Relaxed structures from a DFT study of atomic Si adsorbed on Ni/Si-terminated NiSi(111) precovered with 2.6 Si per nm²

They can include metastable forms and reference structures, such as a clean host or a free molecule. Learned potentials proposed many of the starting structures, and made any amorphous part.

A slab (Ni56Si69), relaxed in rev-vdW-DF2 with the first 68 atoms held:
125
Lattice="12.7812 0 0 -2.3901 12.0786 0 0 0 22.5" pbc="T T F"
Si 12.391 1.375 6
Si 5.402 4.395 6
Si 11.195 7.415 6
Si 4.207 10.434 6
Ni 7.761 0.351 6.214
Ni 0.773 3.371 6.214
Ni 6.566 6.391 6.214
Ni -0.422 9.41 6.214
Si 2.795 2.331 6.349
Si 8.588 5.351 6.349
Si 1.6 8.37 6.349
Si 7.393 11.39 6.349
Si 8.068 2.721 6.425
Si 1.08 5.741 6.425
Si 6.873 8.76 6.425
Si -0.115 11.78 6.425
Ni 10.09 1.681 6.56
Ni 3.102 4.701 6.56
Ni 8.895 7.721 6.56
Ni 1.907 10.74 6.56
Si 5.46 0.657 6.774
Si 11.253 3.677 6.774
Si 4.265 6.697 6.774
Si 10.058 9.716 6.774
Ni 4.741 2.824 7.511
Ni 10.534 5.844 7.511
Ni 3.546 8.863 7.511
Ni 9.339 11.883 7.511
Ni 1.213 1.257 7.78
Ni 7.007 4.277 7.78
Ni 0.018 7.296 7.78
Ni 5.811 10.316 7.78
Si 7.483 0.404 8.517
Si 0.494 3.424 8.517
Si 6.288 6.443 8.517
Si -0.701 9.463 8.517
Ni 8.646 2.4 8.731
Ni 1.658 5.42 8.731
Ni 7.451 8.439 8.731
Ni 0.463 11.459 8.731
Si 10.668 1.36 8.866
Si 3.16 1.75 8.942
Si 3.68 4.379 8.866
Si 8.953 4.77 8.942
Si 9.473 7.399 8.866
Si 1.965 7.789 8.942
Si 2.485 10.419 8.866
Si 7.758 10.809 8.942
Ni 5.182 0.71 9.077
Ni 10.975 3.73 9.077
Ni 3.987 6.749 9.077
Ni 9.78 9.769 9.077
Si 6.345 2.706 9.291
Si -0.643 5.725 9.291
Si 5.15 8.745 9.291
Si -1.838 11.765 9.291
Ni -0.167 1.853 10.028
Ni 5.627 4.873 10.028
Ni -1.362 7.892 10.028
Ni 4.432 10.912 10.028
Ni 9.087 0.286 10.297
Ni 2.099 3.305 10.297
Ni 7.892 6.325 10.297
Ni 0.903 9.345 10.297
Si 8.368 2.453 11.033
Si 1.38 5.472 11.033
Si 7.173 8.492 11.033
Si 0.185 11.512 11.033
Ni 3.742 1.424 11.237
Ni 9.54 4.451 11.236
Ni 2.547 7.463 11.181
Ni 8.329 10.485 11.252
Si 5.753 0.357 11.445
Si 11.547 3.387 11.422
Si 4.541 6.405 11.414
Si 10.349 9.433 11.424
Si 11.026 0.785 11.453
Si 4.04 3.792 11.451
Si 9.831 6.819 11.459
Si 2.845 9.821 11.507
Ni 6.065 2.747 11.601
Ni -0.921 5.769 11.604
Ni 4.866 8.798 11.594
Ni -2.123 11.81 11.597
Si 1.455 1.719 11.806
Si 7.256 4.73 11.797
Si 0.208 7.778 11.781
Si 6.039 10.803 11.808
Ni 0.714 3.891 12.52
Ni 6.48 6.898 12.528
Ni -0.479 9.946 12.522
Ni 7.699 0.904 12.565
Ni 9.93 2.329 12.823
Ni 2.927 5.324 12.818
Ni 8.728 8.348 12.834
Ni 1.742 11.328 12.868
Si 2.179 7.515 13.405
Si 3.471 1.452 13.579
Si 9.25 4.494 13.583
Si 8.089 10.526 13.603
Ni 11.505 0.49 13.719
Ni 4.483 3.499 13.726
Ni 10.299 6.524 13.731
Si 5.379 8.437 13.866
Ni 3.322 9.443 13.897
Ni 1.093 1.631 14.027
Si 6.284 2.223 13.999
Si 11.943 2.799 14.044
Ni 6.857 4.652 14.008
Si -0.683 5.227 13.99
Ni -0.093 7.61 14.03
Si 10.751 8.831 14.025
Ni 5.686 10.747 14.025
Si -1.86 11.276 13.98
Si 3.715 11.85 14.047
Si 4.909 5.806 14.062
Si 9.293 0.602 14.348
Si 2.261 3.618 14.348
Si 8.048 6.63 14.339
Si 1.015 9.633 14.401
Si 8.408 2.751 14.957
Si 1.511 5.849 14.983
Si 0.229 11.839 15.023
Si 7.37 8.855 15.143
Si 3.632 7.459 15.434

A slab (Ni56Si69), relaxed in rev-vdW-DF2 with the first 68 atoms held:
125
Lattice="12.7812 0 0 -2.3901 12.0786 0 0 0 22.5" pbc="T T F"
Si 12.391 1.375 6
Si 5.402 4.395 6
Si 11.195 7.415 6
Si 4.207 10.434 6
Ni 7.761 0.351 6.214
Ni 0.773 3.371 6.214
Ni 6.566 6.391 6.214
Ni -0.422 9.41 6.214
Si 2.795 2.331 6.349
Si 8.588 5.351 6.349
Si 1.6 8.37 6.349
Si 7.393 11.39 6.349
Si 8.068 2.721 6.425
Si 1.08 5.741 6.425
Si 6.873 8.76 6.425
Si -0.115 11.78 6.425
Ni 10.09 1.681 6.56
Ni 3.102 4.701 6.56
Ni 8.895 7.721 6.56
Ni 1.907 10.74 6.56
Si 5.46 0.657 6.774
Si 11.253 3.677 6.774
Si 4.265 6.697 6.774
Si 10.058 9.716 6.774
Ni 4.741 2.824 7.511
Ni 10.534 5.844 7.511
Ni 3.546 8.863 7.511
Ni 9.339 11.883 7.511
Ni 1.213 1.257 7.78
Ni 7.007 4.277 7.78
Ni 0.018 7.296 7.78
Ni 5.811 10.316 7.78
Si 7.483 0.404 8.517
Si 0.494 3.424 8.517
Si 6.288 6.443 8.517
Si -0.701 9.463 8.517
Ni 8.646 2.4 8.731
Ni 1.658 5.42 8.731
Ni 7.451 8.439 8.731
Ni 0.463 11.459 8.731
Si 10.668 1.36 8.866
Si 3.16 1.75 8.942
Si 3.68 4.379 8.866
Si 8.953 4.77 8.942
Si 9.473 7.399 8.866
Si 1.965 7.789 8.942
Si 2.485 10.419 8.866
Si 7.758 10.809 8.942
Ni 5.182 0.71 9.077
Ni 10.975 3.73 9.077
Ni 3.987 6.749 9.077
Ni 9.78 9.769 9.077
Si 6.345 2.706 9.291
Si -0.643 5.725 9.291
Si 5.15 8.745 9.291
Si -1.838 11.765 9.291
Ni -0.167 1.853 10.028
Ni 5.627 4.873 10.028
Ni -1.362 7.892 10.028
Ni 4.432 10.912 10.028
Ni 9.087 0.286 10.297
Ni 2.099 3.305 10.297
Ni 7.892 6.325 10.297
Ni 0.903 9.345 10.297
Si 8.368 2.453 11.033
Si 1.38 5.472 11.033
Si 7.173 8.492 11.033
Si 0.185 11.512 11.033
Ni 3.74 1.423 11.245
Ni 9.535 4.442 11.222
Ni 2.555 7.466 11.234
Ni 8.345 10.479 11.184
Si 5.756 0.364 11.43
Si 11.031 0.778 11.448
Si 11.554 3.397 11.423
Si 4.043 3.796 11.442
Si 4.562 6.405 11.426
Si 10.343 9.421 11.433
Si 2.858 9.829 11.45
Si 9.825 6.817 11.488
Ni 6.064 2.747 11.603
Ni -0.931 5.776 11.609
Ni 4.884 8.792 11.62
Ni -2.121 11.812 11.6
Si 1.445 1.733 11.799
Si 7.242 4.736 11.777
Si 0.259 7.764 11.791
Si 6.048 10.79 11.793
Ni 7.703 0.887 12.54
Ni 6.514 6.912 12.526
Ni 0.71 3.921 12.557
Ni -0.499 9.954 12.561
Ni 9.92 2.3 12.806
Ni 2.933 5.311 12.812
Ni 1.738 11.338 12.817
Ni 8.727 8.338 12.889
Si 8.07 10.571 13.461
Si 3.452 1.426 13.582
Si 9.274 4.441 13.554
Si 2.251 7.471 13.568
Ni 11.477 0.5 13.739
Ni 4.48 3.46 13.717
Ni 3.305 9.501 13.73
Ni 10.256 6.521 13.805
Ni 1.053 1.605 14.002
Si 6.274 2.156 13.991
Si 11.906 2.801 14.032
Ni 6.828 4.53 13.98
Si -0.717 5.23 14.006
Si 4.928 5.765 14.03
Ni -0.143 7.638 13.987
Si 5.094 8.189 14.014
Ni 5.695 10.652 14.018
Si -1.883 11.305 13.979
Si 3.745 11.805 14.03
Si 10.722 8.856 14.111
Si 2.269 3.554 14.344
Si 7.993 6.445 14.316
Si 1.075 9.588 14.338
Si 9.25 0.556 14.351
Si 1.422 5.722 14.94
Si 7.221 8.859 14.851
Si 8.401 2.717 14.95
Si 0.248 11.769 14.976
Si 9.2 7.84 15.865

A slab (Ni56Si69), relaxed in rev-vdW-DF2 with the first 68 atoms held:
125
Lattice="12.7812 0 0 -2.3901 12.0786 0 0 0 22.5" pbc="T T F"
Si 12.391 1.375 6
Si 5.402 4.395 6
Si 11.195 7.415 6
Si 4.207 10.434 6
Ni 7.761 0.351 6.214
Ni 0.773 3.371 6.214
Ni 6.566 6.391 6.214
Ni -0.422 9.41 6.214
Si 2.795 2.331 6.349
Si 8.588 5.351 6.349
Si 1.6 8.37 6.349
Si 7.393 11.39 6.349
Si 8.068 2.721 6.425
Si 1.08 5.741 6.425
Si 6.873 8.76 6.425
Si -0.115 11.78 6.425
Ni 10.09 1.681 6.56
Ni 3.102 4.701 6.56
Ni 8.895 7.721 6.56
Ni 1.907 10.74 6.56
Si 5.46 0.657 6.774
Si 11.253 3.677 6.774
Si 4.265 6.697 6.774
Si 10.058 9.716 6.774
Ni 4.741 2.824 7.511
Ni 10.534 5.844 7.511
Ni 3.546 8.863 7.511
Ni 9.339 11.883 7.511
Ni 1.213 1.257 7.78
Ni 7.007 4.277 7.78
Ni 0.018 7.296 7.78
Ni 5.811 10.316 7.78
Si 7.483 0.404 8.517
Si 0.494 3.424 8.517
Si 6.288 6.443 8.517
Si -0.701 9.463 8.517
Ni 8.646 2.4 8.731
Ni 1.658 5.42 8.731
Ni 7.451 8.439 8.731
Ni 0.463 11.459 8.731
Si 10.668 1.36 8.866
Si 3.16 1.75 8.942
Si 3.68 4.379 8.866
Si 8.953 4.77 8.942
Si 9.473 7.399 8.866
Si 1.965 7.789 8.942
Si 2.485 10.419 8.866
Si 7.758 10.809 8.942
Ni 5.182 0.71 9.077
Ni 10.975 3.73 9.077
Ni 3.987 6.749 9.077
Ni 9.78 9.769 9.077
Si 6.345 2.706 9.291
Si -0.643 5.725 9.291
Si 5.15 8.745 9.291
Si -1.838 11.765 9.291
Ni -0.167 1.853 10.028
Ni 5.627 4.873 10.028
Ni -1.362 7.892 10.028
Ni 4.432 10.912 10.028
Ni 9.087 0.286 10.297
Ni 2.099 3.305 10.297
Ni 7.892 6.325 10.297
Ni 0.903 9.345 10.297
Si 8.368 2.453 11.033
Si 1.38 5.472 11.033
Si 7.173 8.492 11.033
Si 0.185 11.512 11.033
Ni 3.744 1.426 11.237
Ni 9.549 4.444 11.166
Ni 2.537 7.47 11.241
Ni 8.34 10.483 11.243
Si 5.753 0.36 11.42
Si 11.563 3.393 11.428
Si 4.534 6.401 11.405
Si 10.364 9.435 11.435
Si 11.023 0.786 11.466
Si 4.042 3.791 11.455
Si 9.831 6.814 11.501
Si 2.849 9.839 11.457
Ni 6.064 2.736 11.591
Ni -0.93 5.775 11.628
Ni 4.872 8.784 11.602
Ni -2.119 11.816 11.606
Si 1.452 1.727 11.795
Si 7.224 4.738 11.794
Si 0.248 7.776 11.805
Si 6.051 10.778 11.809
Ni 7.704 0.863 12.523
Ni 0.733 3.912 12.542
Ni 6.489 6.885 12.479
Ni -0.473 9.963 12.569
Ni 9.914 2.318 12.85
Ni 2.939 5.327 12.821
Ni 8.724 8.34 12.846
Ni 1.748 11.378 12.824
Si 9.215 4.485 13.381
Si 3.473 1.456 13.581
Si 2.288 7.488 13.588
Si 8.076 10.527 13.584
Ni 11.476 0.493 13.738
Ni 4.513 3.497 13.729
Ni 3.313 9.536 13.721
Ni 10.234 6.472 13.889
Ni 1.07 1.614 13.995
Si 6.351 2.248 13.982
Si 11.917 2.809 14.032
Ni 6.895 4.677 14.046
Si -0.665 5.238 14.008
Si 4.934 5.829 14.015
Ni -0.132 7.643 14.011
Si 5.161 8.279 13.975
Si 10.709 8.823 14.026
Ni 5.682 10.686 14.04
Si -1.909 11.273 14.003
Si 3.753 11.869 14.031
Si 2.278 3.575 14.339
Si 1.094 9.607 14.343
Si 9.255 0.602 14.364
Si 7.878 6.792 14.386
Si 0.23 11.77 14.938
Si 8.478 2.878 14.974
Si 1.454 5.751 14.98
Si 7.189 8.984 15.17
Si 9.107 5.228 15.754

A slab (Ni56Si69), relaxed in rev-vdW-DF2 with the first 68 atoms held:
125
Lattice="12.7812 0 0 -2.3901 12.0786 0 0 0 22.5" pbc="T T F"
Si 12.391 1.375 6
Si 5.402 4.395 6
Si 11.195 7.415 6
Si 4.207 10.434 6
Ni 7.761 0.351 6.214
Ni 0.773 3.371 6.214
Ni 6.566 6.391 6.214
Ni -0.422 9.41 6.214
Si 2.795 2.331 6.349
Si 8.588 5.351 6.349
Si 1.6 8.37 6.349
Si 7.393 11.39 6.349
Si 8.068 2.721 6.425
Si 1.08 5.741 6.425
Si 6.873 8.76 6.425
Si -0.115 11.78 6.425
Ni 10.09 1.681 6.56
Ni 3.102 4.701 6.56
Ni 8.895 7.721 6.56
Ni 1.907 10.74 6.56
Si 5.46 0.657 6.774
Si 11.253 3.677 6.774
Si 4.265 6.697 6.774
Si 10.058 9.716 6.774
Ni 4.741 2.824 7.511
Ni 10.534 5.844 7.511
Ni 3.546 8.863 7.511
Ni 9.339 11.883 7.511
Ni 1.213 1.257 7.78
Ni 7.007 4.277 7.78
Ni 0.018 7.296 7.78
Ni 5.811 10.316 7.78
Si 7.483 0.404 8.517
Si 0.494 3.424 8.517
Si 6.288 6.443 8.517
Si -0.701 9.463 8.517
Ni 8.646 2.4 8.731
Ni 1.658 5.42 8.731
Ni 7.451 8.439 8.731
Ni 0.463 11.459 8.731
Si 10.668 1.36 8.866
Si 3.16 1.75 8.942
Si 3.68 4.379 8.866
Si 8.953 4.77 8.942
Si 9.473 7.399 8.866
Si 1.965 7.789 8.942
Si 2.485 10.419 8.866
Si 7.758 10.809 8.942
Ni 5.182 0.71 9.077
Ni 10.975 3.73 9.077
Ni 3.987 6.749 9.077
Ni 9.78 9.769 9.077
Si 6.345 2.706 9.291
Si -0.643 5.725 9.291
Si 5.15 8.745 9.291
Si -1.838 11.765 9.291
Ni -0.167 1.853 10.028
Ni 5.627 4.873 10.028
Ni -1.362 7.892 10.028
Ni 4.432 10.912 10.028
Ni 9.087 0.286 10.297
Ni 2.099 3.305 10.297
Ni 7.892 6.325 10.297
Ni 0.903 9.345 10.297
Si 8.368 2.453 11.033
Si 1.38 5.472 11.033
Si 7.173 8.492 11.033
Si 0.185 11.512 11.033
Ni 3.739 1.421 11.234
Ni 9.536 4.448 11.241
Ni 2.546 7.46 11.224
Ni 8.342 10.481 11.246
Si 5.746 0.362 11.404
Si 11.029 0.779 11.448
Si 11.556 3.398 11.423
Si 4.048 3.782 11.443
Si 4.549 6.388 11.407
Si 9.838 6.818 11.447
Si 10.372 9.443 11.428
Si 2.859 9.827 11.468
Ni 6.068 2.737 11.605
Ni -0.923 5.779 11.61
Ni 4.868 8.771 11.611
Ni -2.118 11.816 11.609
Si 1.446 1.734 11.801
Si 7.246 4.736 11.799
Si 0.254 7.775 11.8
Si 6.036 10.777 11.795
Ni 7.69 0.879 12.527
Ni 6.51 6.897 12.507
Ni 0.713 3.917 12.553
Ni -0.465 9.963 12.57
Ni 9.921 2.316 12.805
Ni 2.925 5.297 12.802
Ni 8.72 8.34 12.805
Ni 1.746 11.339 12.834
Si 3.445 1.427 13.569
Si 9.248 4.479 13.587
Si 2.262 7.468 13.556
Si 8.045 10.509 13.589
Ni 11.466 0.473 13.727
Ni 4.482 3.458 13.719
Ni 10.259 6.521 13.732
Ni 3.347 9.504 13.791
Si 5.103 8.113 13.94
Ni 1.057 1.587 14.003
Si 6.322 2.229 14
Si 11.913 2.783 14.024
Ni 6.862 4.614 14.011
Si -0.725 5.221 13.998
Si 4.912 5.733 14.008
Ni -0.129 7.634 14.005
Si 10.712 8.816 14.016
Ni 5.662 10.81 14.032
Si -1.923 11.246 14.001
Si 3.707 11.891 13.991
Si 9.263 0.62 14.338
Si 2.263 3.549 14.347
Si 8.02 6.622 14.341
Si 1.094 9.581 14.372
Si 1.417 5.721 14.932
Si 0.212 11.744 14.929
Si 8.433 2.772 15.016
Si 7.216 8.827 15.108
Si 4.996 9.569 15.889

A slab (Ni56Si68), relaxed in rev-vdW-DF2 with the first 68 atoms held:
124
Lattice="12.7812 0 0 -2.3901 12.0786 0 0 0 22.5" pbc="T T F"
Si 12.391 1.375 6
Si 5.402 4.395 6
Si 11.195 7.415 6
Si 4.207 10.434 6
Ni 7.761 0.351 6.214
Ni 0.773 3.371 6.214
Ni 6.566 6.391 6.214
Ni -0.422 9.41 6.214
Si 2.795 2.331 6.349
Si 8.588 5.351 6.349
Si 1.6 8.37 6.349
Si 7.393 11.39 6.349
Si 8.068 2.721 6.425
Si 1.08 5.741 6.425
Si 6.873 8.76 6.425
Si -0.115 11.78 6.425
Ni 10.09 1.681 6.56
Ni 3.102 4.701 6.56
Ni 8.895 7.721 6.56
Ni 1.907 10.74 6.56
Si 5.46 0.657 6.774
Si 11.253 3.677 6.774
Si 4.265 6.697 6.774
Si 10.058 9.716 6.774
Ni 4.741 2.824 7.511
Ni 10.534 5.844 7.511
Ni 3.546 8.863 7.511
Ni 9.339 11.883 7.511
Ni 1.213 1.257 7.78
Ni 7.007 4.277 7.78
Ni 0.018 7.296 7.78
Ni 5.811 10.316 7.78
Si 7.483 0.404 8.517
Si 0.494 3.424 8.517
Si 6.288 6.443 8.517
Si -0.701 9.463 8.517
Ni 8.646 2.4 8.731
Ni 1.658 5.42 8.731
Ni 7.451 8.439 8.731
Ni 0.463 11.459 8.731
Si 10.668 1.36 8.866
Si 3.16 1.75 8.942
Si 3.68 4.379 8.866
Si 8.953 4.77 8.942
Si 9.473 7.399 8.866
Si 1.965 7.789 8.942
Si 2.485 10.419 8.866
Si 7.758 10.809 8.942
Ni 5.182 0.71 9.077
Ni 10.975 3.73 9.077
Ni 3.987 6.749 9.077
Ni 9.78 9.769 9.077
Si 6.345 2.706 9.291
Si -0.643 5.725 9.291
Si 5.15 8.745 9.291
Si -1.838 11.765 9.291
Ni -0.167 1.853 10.028
Ni 5.627 4.873 10.028
Ni -1.362 7.892 10.028
Ni 4.432 10.912 10.028
Ni 9.087 0.286 10.297
Ni 2.099 3.305 10.297
Ni 7.892 6.325 10.297
Ni 0.903 9.345 10.297
Si 8.368 2.453 11.033
Si 1.38 5.472 11.033
Si 7.173 8.492 11.033
Si 0.185 11.512 11.033
Ni 3.744 1.423 11.239
Ni 9.537 4.442 11.239
Ni 2.549 7.462 11.239
Ni 8.342 10.482 11.24
Si 5.757 0.366 11.426
Si 11.036 0.772 11.441
Si 11.55 3.385 11.426
Si 4.048 3.792 11.442
Si 4.562 6.405 11.427
Si 9.841 6.811 11.442
Si 10.355 9.425 11.427
Si 2.853 9.831 11.442
Ni 6.066 2.748 11.604
Ni -0.922 5.767 11.604
Ni 4.871 8.787 11.605
Ni -2.117 11.807 11.604
Si 1.448 1.724 11.795
Si 7.241 4.744 11.795
Si 0.253 7.764 11.796
Si 6.046 10.783 11.795
Ni 7.702 0.885 12.547
Ni 0.714 3.904 12.546
Ni 6.506 6.924 12.547
Ni -0.481 9.944 12.547
Ni 9.919 2.281 12.808
Ni 2.93 5.3 12.808
Ni 8.723 8.319 12.808
Ni 1.735 11.339 12.808
Si 3.456 1.42 13.574
Si 9.248 4.438 13.575
Si 2.261 7.459 13.574
Si 8.054 10.478 13.575
Ni 11.466 0.446 13.72
Ni 4.477 3.465 13.72
Ni 10.271 6.484 13.72
Ni 3.283 9.505 13.721
Ni 1.054 1.571 13.996
Si 6.273 2.176 13.993
Si 11.909 2.757 14.024
Ni 6.847 4.591 13.995
Si -0.715 5.195 13.992
Si 4.92 5.777 14.023
Ni -0.14 7.61 13.997
Si 5.079 8.215 13.993
Si 10.714 8.796 14.024
Ni 5.652 10.631 13.995
Si -1.91 11.234 13.992
Si 3.725 11.816 14.023
Si 9.249 0.516 14.336
Si 2.26 3.535 14.336
Si 8.054 6.554 14.336
Si 1.066 9.574 14.336
Si 8.407 2.683 14.937
Si 1.419 5.704 14.935
Si 7.213 8.723 14.936
Si 0.224 11.743 14.934
